Relaxed structures: Re(0001) on HfGeO4(001) (scheelite structure)

The metal film is strained to fit the substrate, and the learned potential PET-MAD placed it. DFT then relaxed the substrate's upper half and the film's two nearest planes, with the rest of the film rigid.

The interface (12 Ge, 12 Hf, 48 O and 40 Re atoms), relaxed in r2SCAN+rVV10:
112
Lattice="4.8457 0 0 0 14.537 0 0 0 29.3079" pbc="T T F"
O 1.046 1.183 5.5
O 3.799 3.662 5.5
O 1.046 6.029 5.5
O 3.799 8.507 5.5
O 1.046 10.874 5.5
O 3.799 13.353 5.5
Ge 0 2.422 6.219
Ge 0 7.268 6.219
Ge 0 12.114 6.219
Hf 2.423 0 6.467
Hf 2.423 4.845 6.467
Hf 2.423 9.691 6.467
O 3.605 1.541 7.173
O 1.24 3.304 7.172
O 3.605 6.387 7.173
O 1.24 8.149 7.172
O 3.605 11.232 7.173
O 1.24 12.995 7.172
O 1.325 0.839 8.188
O 3.52 4.006 8.188
O 1.325 5.685 8.188
O 3.52 8.852 8.188
O 1.325 10.53 8.188
O 3.52 13.697 8.188
Ge 0 0 9.004
Hf 2.423 2.423 9.004
Ge 0 4.845 9.004
Hf 2.423 7.268 9.004
Ge 0 9.691 9.004
Hf 2.423 12.114 9.004
O 4.01 1.3 9.866
O 0.836 3.546 9.866
O 4.01 6.145 9.866
O 0.836 8.392 9.866
O 4.01 10.991 9.866
O 0.836 13.237 9.866
O 1.561 6.136 10.733
O 1.578 1.29 10.756
O 3.271 8.414 10.759
O 1.608 11.034 10.849
O 3.276 13.242 10.772
O 3.226 3.512 10.903
Ge 2.425 -0.001 11.629
Hf 4.834 7.26 11.593
Ge 2.502 9.736 11.648
Hf 0.041 2.367 11.65
Ge 2.297 4.817 11.659
Hf 4.834 12.164 11.675
O 3.7 0.883 12.444
O 1.192 8.845 12.444
O 1.116 13.701 12.443
O 0.931 4.04 12.477
O 3.549 5.743 12.511
O 3.821 10.538 12.531
O 1.046 6.438 13.286
O 1.103 1.635 13.444
O 3.678 8.193 13.359
O 3.69 12.955 13.436
O 1.328 11.23 13.668
O 3.476 3.249 14.027
Hf 4.814 0.039 14.126
Ge 2.399 7.209 14.111
Hf 0.169 9.637 14.119
Hf 4.641 4.862 14.209
Ge 2.503 12.239 14.721
Ge 2.187 2.269 14.892
O 3.32 0.796 15.124
O 3.482 6.268 15.125
O 1.436 8.332 15.091
O 1.312 13.528 15.121
O 1.408 4.651 15.24
O 4.509 10.463 15.945
Re 3.506 12.077 17.116
Re 3.568 0.52 17.212
Re 1.188 1.983 17.242
Re 1.16 4.838 17.188
Re 3.579 6.307 17.244
Re 1.157 13.61 17.236
Re 3.614 3.367 17.316
Re 1.204 7.812 17.271
Re 3.581 9.145 17.307
Re 1.232 10.644 17.302
Re 1.927 0.487 19.295
Re 4.349 1.922 19.331
Re 1.926 3.409 19.308
Re 4.363 4.872 19.325
Re 1.938 6.288 19.303
Re 4.382 7.731 19.324
Re 4.374 10.675 19.304
Re 1.956 12.149 19.292
Re 4.357 13.567 19.264
Re 1.934 9.193 19.351
Re 3.628 0.49 21.534
Re 1.205 1.944 21.534
Re 3.628 3.398 21.534
Re 1.205 4.851 21.534
Re 3.628 6.305 21.534
Re 1.205 7.759 21.534
Re 3.628 9.212 21.534
Re 1.205 10.666 21.534
Re 3.628 12.12 21.534
Re 1.205 13.573 21.534
Re 2.012 0.49 23.759
Re 4.435 1.944 23.759
Re 2.012 3.398 23.759
Re 4.435 4.851 23.759
Re 2.012 6.305 23.759
Re 4.435 7.759 23.759
Re 2.012 9.212 23.759
Re 4.435 10.666 23.759
Re 2.012 12.12 23.759
Re 4.435 13.573 23.759

The substrate's slab alone (12 Ge, 12 Hf and 48 O atoms), relaxed in r2SCAN+rVV10:
72
Lattice="4.8457 0 0 0 14.537 0 0 0 29.3079" pbc="T T F"
O 1.046 1.183 5.5
O 3.799 3.662 5.5
O 1.046 6.029 5.5
O 3.799 8.507 5.5
O 1.046 10.874 5.5
O 3.799 13.353 5.5
Ge 0 2.422 6.219
Ge 0 7.268 6.219
Ge 0 12.114 6.219
Hf 2.423 0 6.467
Hf 2.423 4.845 6.467
Hf 2.423 9.691 6.467
O 3.605 1.541 7.173
O 1.24 3.304 7.172
O 3.605 6.387 7.173
O 1.24 8.149 7.172
O 3.605 11.232 7.173
O 1.24 12.995 7.172
O 1.325 0.839 8.188
O 3.52 4.006 8.188
O 1.325 5.685 8.188
O 3.52 8.852 8.188
O 1.325 10.53 8.188
O 3.52 13.697 8.188
Ge 0 0 9.004
Hf 2.423 2.423 9.004
Ge 0 4.845 9.004
Hf 2.423 7.268 9.004
Ge 0 9.691 9.004
Hf 2.423 12.114 9.004
O 4.01 1.3 9.866
O 0.836 3.546 9.866
O 4.01 6.145 9.866
O 0.836 8.392 9.866
O 4.01 10.991 9.866
O 0.836 13.237 9.866
O 1.587 1.314 10.798
O 3.259 3.531 10.798
O 1.587 6.16 10.798
O 3.259 8.377 10.798
O 1.587 11.005 10.798
O 3.259 13.223 10.798
Ge 2.422 -0.001 11.643
Hf 0 2.422 11.646
Ge 2.422 4.845 11.643
Hf 0 7.268 11.646
Ge 2.422 9.691 11.643
Hf 0 12.114 11.646
O 3.75 0.838 12.457
O 1.095 4.007 12.457
O 3.75 5.683 12.457
O 1.095 8.853 12.457
O 3.75 10.529 12.457
O 1.095 13.698 12.457
O 1.182 1.541 13.481
O 3.663 3.304 13.481
O 1.182 6.387 13.481
O 3.663 8.149 13.481
O 1.182 11.232 13.481
O 3.663 12.995 13.481
Hf 4.845 -0.001 14.184
Hf 4.845 4.845 14.184
Hf 4.845 9.691 14.184
Ge 2.422 2.422 14.432
Ge 2.422 7.268 14.432
Ge 2.422 12.114 14.432
O 3.468 1.182 15.15
O 1.376 3.663 15.15
O 3.468 6.027 15.15
O 1.376 8.508 15.15
O 3.468 10.873 15.15
O 1.376 13.354 15.15

The strained film alone (40 Re atoms), relaxed in r2SCAN+rVV10:
40
Lattice="4.8457 0 0 0 14.537 0 0 0 29.3079" pbc="T T F"
Re 2.468 0.487 17.401
Re 0.045 1.941 17.401
Re 2.468 3.394 17.401
Re 0.045 4.848 17.401
Re 2.468 6.302 17.401
Re 0.045 7.755 17.401
Re 2.468 9.209 17.401
Re 0.045 10.663 17.401
Re 2.468 12.117 17.401
Re 0.045 13.57 17.401
Re 0.848 0.487 19.437
Re 3.271 1.941 19.437
Re 0.848 3.395 19.437
Re 3.271 4.848 19.437
Re 0.848 6.302 19.437
Re 3.271 7.756 19.437
Re 0.848 9.209 19.437
Re 3.271 10.663 19.437
Re 0.848 12.117 19.437
Re 3.271 13.571 19.437
Re 2.54 0.488 21.665
Re 0.117 1.942 21.665
Re 2.54 3.396 21.665
Re 0.117 4.849 21.665
Re 2.54 6.303 21.665
Re 0.117 7.757 21.665
Re 2.54 9.21 21.665
Re 0.117 10.664 21.665
Re 2.54 12.118 21.665
Re 0.117 13.571 21.665
Re 0.924 0.488 23.89
Re 3.347 1.942 23.89
Re 0.924 3.396 23.89
Re 3.347 4.849 23.89
Re 0.924 6.303 23.89
Re 3.347 7.757 23.89
Re 0.924 9.21 23.89
Re 3.347 10.664 23.89
Re 0.924 12.118 23.89
Re 3.347 13.571 23.89
